Relaxed surfaces of LiAuAl (P-6m2)

Miller indices refer to the conventional cell with roughly a = 4.4 Å, c = 2.8 Å. A slab's termination, or an adsorbate's site, needn't be the most stable one. Unless it was free, the lattice is the bulk crystal's, which may come from another functional.

A (10-11) slab (7 Al, 7 Au and 7 Li atoms), relaxed in r2SCAN with the first 9 atoms held:
21
Lattice="4.4006 0 0 2.2003 4.8124 0 0 0 28.9584" pbc="T T F"
Au 2.2 3.48 11.764
Li 2.2 0.571 12.152
Al 4.401 2.474 12.54
Au 4.401 0.462 14.091
Li 2.2 2.365 14.479
Al 4.401 4.268 14.867
Au 4.401 2.256 16.418
Li 2.2 4.159 16.806
Al 2.2 1.25 17.194
Li 4.401 1.761 7.416
Au 4.401 4.653 7.583
Al 2.2 3.589 7.738
Au 2.2 1.796 9.532
Li 4.401 3.507 9.93
Al 4.401 0.585 10.069
Au 4.401 4.012 18.71
Li 4.401 1.113 19.061
Al 2.2 2.974 19.544
Au 2.2 0.979 21.108
Li 4.401 2.888 21.47
Al 2.2 4.782 21.659

A (0001) slab (10 Al, 10 Au and 10 Li atoms), relaxed in r2SCAN:
30
Lattice="4.4006 0 0 0 7.6221 0 0 0 28.9129" pbc="T T F"
Li 0 0.026 7.243
Al 0 5.028 8.475
Au 2.2 6.379 8.522
Al 2.2 1.311 8.559
Au 0 2.505 8.773
Li 2.2 3.84 10.01
Li 0 7.586 10.071
Al 2.2 1.277 11.404
Al 0 5.067 11.448
Au 2.2 6.339 11.46
Au 0 2.538 11.68
Li 2.2 3.834 13.012
Li 0 7.603 12.97
Al 2.2 1.282 14.385
Au 2.2 6.362 14.36
Al 0 5.093 14.528
Au 0 2.551 14.553
Li 0 0.023 15.901
Li 2.2 3.792 15.943
Au 2.2 6.349 17.233
Al 2.2 1.256 17.465
Au 0 2.528 17.453
Al 0 5.088 17.509
Li 2.2 3.775 18.842
Li 0 0.029 18.903
Au 2.2 6.316 20.14
Al 2.2 1.217 20.438
Au 0 2.568 20.391
Al 0 5.122 20.354
Li 2.2 3.837 21.67

A (20-21) slab (10 Al, 10 Au and 10 Li atoms), relaxed in r2SCAN with the first 12 atoms held:
30
Lattice="4.4006 0 0 2.2003 7.0047 0 0 0 29.1422" pbc="T T F"
Al 2.2 0.243 11.906
Li 2.2 5.323 12.173
Au 4.401 3.399 12.439
Al 2.2 2.708 13.505
Li 4.401 0.784 13.772
Au 4.401 5.865 14.038
Al 2.2 5.174 15.104
Li 4.401 3.25 15.37
Au 2.2 1.326 15.637
Al 4.401 0.635 16.703
Li 4.401 5.715 16.969
Au 2.2 3.791 17.236
Li 4.403 5.529 7.161
Au 2.199 1.685 7.601
Al 4.4 0.256 7.932
Al 4.398 2.84 8.45
Au 2.205 4.799 8.746
Li 2.199 0.078 9.396
Al 4.405 4.699 10.285
Li 2.201 2.76 10.551
Au 4.4 1.056 10.659
Al 4.399 3.173 18.438
Li 2.203 1.161 18.527
Au 2.206 6.274 18.721
Li 2.195 4.025 19.877
Al 4.393 5.94 20.533
Au 4.393 3.355 21.083
Au 4.387 0.454 21.167
Al 2.187 1.781 21.511
Li 2.191 4.949 22.299

A (11-21) slab (18 Al, 18 Au and 18 Li atoms), relaxed in r2SCAN with the first 26 atoms held:
54
Lattice="7.3421 0 0 0 7.6221 0 0 0 30.0716" pbc="T T F"
Li 4.705 0 11.513
Li 1.033 3.811 11.513
Au 2.21 1.27 12.394
Al 5.881 2.541 12.394
Au 5.881 5.081 12.394
Al 2.21 6.352 12.394
Li 7.057 0 13.275
Li 3.386 3.811 13.275
Au 4.562 1.27 14.155
Al 0.891 2.541 14.155
Au 0.891 5.081 14.155
Al 4.562 6.352 14.155
Li 2.067 0 15.036
Li 5.738 3.811 15.036
Au 6.914 1.27 15.916
Al 3.243 2.541 15.916
Au 3.243 5.081 15.916
Al 6.914 6.352 15.916
Li 4.419 0 16.797
Li 0.748 3.811 16.797
Au 1.924 1.27 17.678
Al 5.595 2.541 17.678
Au 5.595 5.081 17.678
Al 1.924 6.352 17.678
Li 6.771 0 18.558
Li 3.1 3.811 18.558
Li 3.614 3.959 7.83
Au 6.185 4.568 7.834
Li 0.394 7.161 7.778
Au 3.385 1.184 8.251
Al 5.802 1.861 8.301
Al 1.11 2.454 8.507
Al 4.789 6.602 8.596
Au 1.337 4.908 9.177
Li 2.153 7.502 9.985
Li 5.973 3.844 10.107
Au 7.101 1.321 10.493
Al 3.332 2.603 10.455
Al 7 6.374 10.491
Au 3.689 5.217 10.593
Au 4.116 1.406 19.478
Al 0.805 2.563 19.581
Au 0.703 5.132 19.579
Al 4.472 6.414 19.616
Li 1.832 0.033 19.964
Li 5.652 3.691 20.087
Au 6.468 1.097 20.895
Al 3.016 2.791 21.476
Al 6.695 6.265 21.565
Au 4.42 4.995 21.82
Al 2.003 5.672 21.771
Li 4.191 0.147 22.241
Au 1.62 0.756 22.238
Li 0.069 3.35 22.293

A (30-31) slab (10 Al, 10 Au and 10 Li atoms), relaxed in r2SCAN with the first 10 atoms held:
30
Lattice="4.4006 0 0 2.2003 9.6043 0 0 0 25.8805" pbc="T T F"
Li 2.2 6.58 11.191
Al 2.2 1.526 11.774
Au 4.401 4.727 11.774
Li 2.2 9.277 12.357
Al 2.2 4.223 12.94
Au 4.401 7.424 12.94
Li 4.401 2.37 13.523
Au 2.2 0.517 14.106
Al 2.2 6.92 14.106
Li 4.401 5.067 14.689
Li 4.403 8.261 7.59
Au 2.203 4.396 7.979
Al 4.403 3.182 8.241
Li 2.201 1.627 8.827
Au 2.204 7.164 8.816
Al 4.403 0.027 9.223
Al 4.403 5.731 9.179
Li 2.2 3.886 10.34
Al 4.402 8.296 10.369
Au 4.4 2.104 10.649
Au 2.196 3.053 15.165
Al 4.401 0.105 15.347
Li 4.401 7.973 15.51
Al 4.397 3.365 16.812
Au 2.199 7.648 16.927
Au 2.196 4.881 17.187
Al 4.397 6.144 17.522
Au 4.398 1.005 17.663
Li 4.398 9.019 18.037
Li 2.197 2.521 18.406
